Relaxed structures: AlN/Al0.5625Ga0.4375N on GaN(0001)

Each layer is strained to the substrate's lattice, and an alloy is one quasirandom cell.

A superlattice of the two layers (Al38Ga10N48), relaxed in r2SCAN:
96
Lattice="6.364 0 0 -3.182 5.5114 0 0 0 29.7769" pbc="T T T"
N 1.591 0.923 0.622
N 0 3.669 0.625
N 3.183 3.669 0.627
N 4.773 0.922 0.676
Al 0.006 1.839 1.196
Al 3.177 1.839 1.196
Al -1.591 4.592 1.176
Al 1.591 4.586 1.186
N 0.003 1.837 3.091
N 3.179 1.837 3.091
N -1.591 4.593 3.079
N 1.591 4.59 3.085
Al 1.591 0.916 3.643
Al 4.773 0.917 3.637
Al 0 3.675 3.64
Al 3.183 3.675 3.64
N 1.591 0.917 5.539
N 4.773 0.918 5.536
N -0.001 3.674 5.537
N 3.183 3.674 5.537
Al 0 1.837 6.089
Al 3.182 1.837 6.089
Al -1.591 4.592 6.092
Al 1.591 4.592 6.09
N 0 1.837 7.987
N 3.182 1.837 7.987
N -1.591 4.592 7.989
N 1.591 4.592 7.987
Al 1.591 0.918 8.54
Al 4.773 0.918 8.54
Al 0 3.674 8.542
Al 3.182 3.674 8.542
N 1.591 0.918 10.436
N 4.773 0.918 10.436
N 0.001 3.674 10.439
N 3.182 3.674 10.44
Al 0 1.835 10.989
Al 3.182 1.835 10.989
Al -1.591 4.594 10.99
Al 1.591 4.594 10.992
N -0.001 1.834 12.885
N 3.183 1.833 12.884
N -1.591 4.595 12.887
N 1.591 4.596 12.891
Al 1.591 0.92 13.445
Al 4.773 0.922 13.448
Al -0.001 3.671 13.434
Al 3.183 3.671 13.431
N 1.591 0.957 15.347
N -0.002 3.633 15.327
N 3.184 3.634 15.323
N 4.773 0.958 15.356
Al 0.003 1.837 15.929
Al 3.179 1.838 15.925
Ga -1.592 4.591 15.935
Ga 1.592 4.588 15.928
N 0.035 1.859 17.838
N 3.146 1.861 17.83
N -1.593 4.591 17.907
N 1.593 4.55 17.892
Al 1.594 0.922 18.423
Ga 4.77 0.925 18.427
Al -0.002 3.671 18.438
Al 3.184 3.668 18.445
N 1.628 0.902 20.323
N -0.002 3.71 20.34
N 4.738 0.904 20.388
N 3.184 3.67 20.358
Ga 0.009 1.836 20.932
Al 3.174 1.838 20.927
Al -1.591 4.599 20.911
Al 1.592 4.588 20.914
N 3.142 1.816 22.831
N -1.593 4.64 22.824
N 1.59 4.595 22.815
N 0.036 1.816 22.891
Ga -0.005 3.682 23.445
Ga 3.184 3.674 23.435
Al 1.596 0.918 23.456
Ga 4.764 0.921 23.456
N 1.595 0.957 25.373
N 4.77 0.959 25.436
N -0.003 3.64 25.408
N 3.186 3.637 25.401
Al 0.009 1.835 25.978
Al 3.174 1.836 25.985
Ga -1.592 4.601 25.998
Ga 1.592 4.591 25.996
N 0.04 1.857 27.889
N 3.143 1.858 27.893
N -1.591 4.596 27.973
N 1.592 4.552 27.958
Al 1.591 0.925 28.494
Ga 4.774 0.927 28.491
Al -0.001 3.667 28.499
Al 3.183 3.668 28.502

A superlattice of the two layers (Al39Ga9N48), relaxed in r2SCAN:
96
Lattice="6.364 0 0 -3.182 5.5114 0 0 0 29.7769" pbc="T T T"
N 3.179 1.837 0.612
N -1.59 4.593 0.6
N 1.591 4.589 0.606
N 0.003 1.837 0.669
Al 1.597 0.913 1.18
Al 4.767 0.913 1.174
Al -0.001 3.682 1.177
Al 3.183 3.675 1.166
N 1.594 0.915 3.078
N 4.769 0.916 3.074
N -0.001 3.678 3.076
N 3.183 3.675 3.07
Al -0.001 1.837 3.623
Al 3.182 1.837 3.631
Al -1.592 4.592 3.633
Al 1.592 4.592 3.631
N 0 1.837 5.525
N 3.182 1.838 5.53
N -1.592 4.592 5.531
N 1.592 4.592 5.53
Al 1.59 0.919 6.083
Al 4.773 0.919 6.083
Al 0 3.673 6.082
Al 3.182 3.674 6.085
N 1.591 0.919 7.983
N 4.773 0.919 7.983
N 0 3.673 7.982
N 3.182 3.674 7.984
Al 0 1.837 8.54
Al 3.182 1.837 8.539
Al -1.591 4.593 8.536
Al 1.591 4.593 8.538
N 0 1.837 10.439
N 3.182 1.837 10.439
N -1.591 4.593 10.434
N 1.59 4.593 10.437
Al 1.591 0.917 10.992
Al 4.773 0.918 10.995
Al -0.001 3.675 10.991
Al 3.183 3.675 10.988
N 1.591 0.916 12.89
N 4.773 0.918 12.897
N -0.002 3.676 12.89
N 3.184 3.676 12.886
Al 0.002 1.839 13.447
Al 3.179 1.841 13.442
Al -1.592 4.592 13.449
Al 1.592 4.589 13.444
N 0.035 1.858 15.346
N 3.147 1.861 15.338
N 1.593 4.55 15.342
N -1.593 4.591 15.357
Al 1.594 0.916 15.912
Ga 4.77 0.918 15.921
Al -0.002 3.678 15.918
Al 3.184 3.675 15.926
N 1.628 0.898 17.811
N -0.001 3.715 17.824
N 3.184 3.674 17.842
N 4.738 0.901 17.879
Ga 0.01 1.838 18.414
Al 3.173 1.839 18.412
Al -1.591 4.598 18.403
Al 1.592 4.588 18.407
N 3.142 1.816 20.318
N -1.592 4.638 20.317
N 1.59 4.593 20.308
N 0.036 1.816 20.376
Al 1.596 0.918 20.946
Ga 4.766 0.921 20.944
Ga -0.004 3.679 20.938
Ga 3.185 3.672 20.926
N 1.594 0.956 22.864
N 4.771 0.958 22.927
N -0.003 3.638 22.901
N 3.186 3.634 22.891
Al 0.009 1.834 23.474
Al 3.174 1.835 23.477
Ga -1.593 4.599 23.485
Ga 1.594 4.589 23.484
N 0.04 1.856 25.388
N 3.143 1.859 25.384
N 1.594 4.55 25.446
N -1.594 4.593 25.461
Al 1.594 0.921 25.985
Ga 4.771 0.924 25.979
Al -0.001 3.671 25.988
Al 3.184 3.668 25.998
N 1.628 0.901 27.888
N 4.738 0.901 27.942
N 0 3.711 27.891
N 3.183 3.669 27.911
Ga 0.006 1.839 28.49
Al 3.177 1.84 28.486
Al -1.591 4.592 28.467
Al 1.592 4.586 28.476
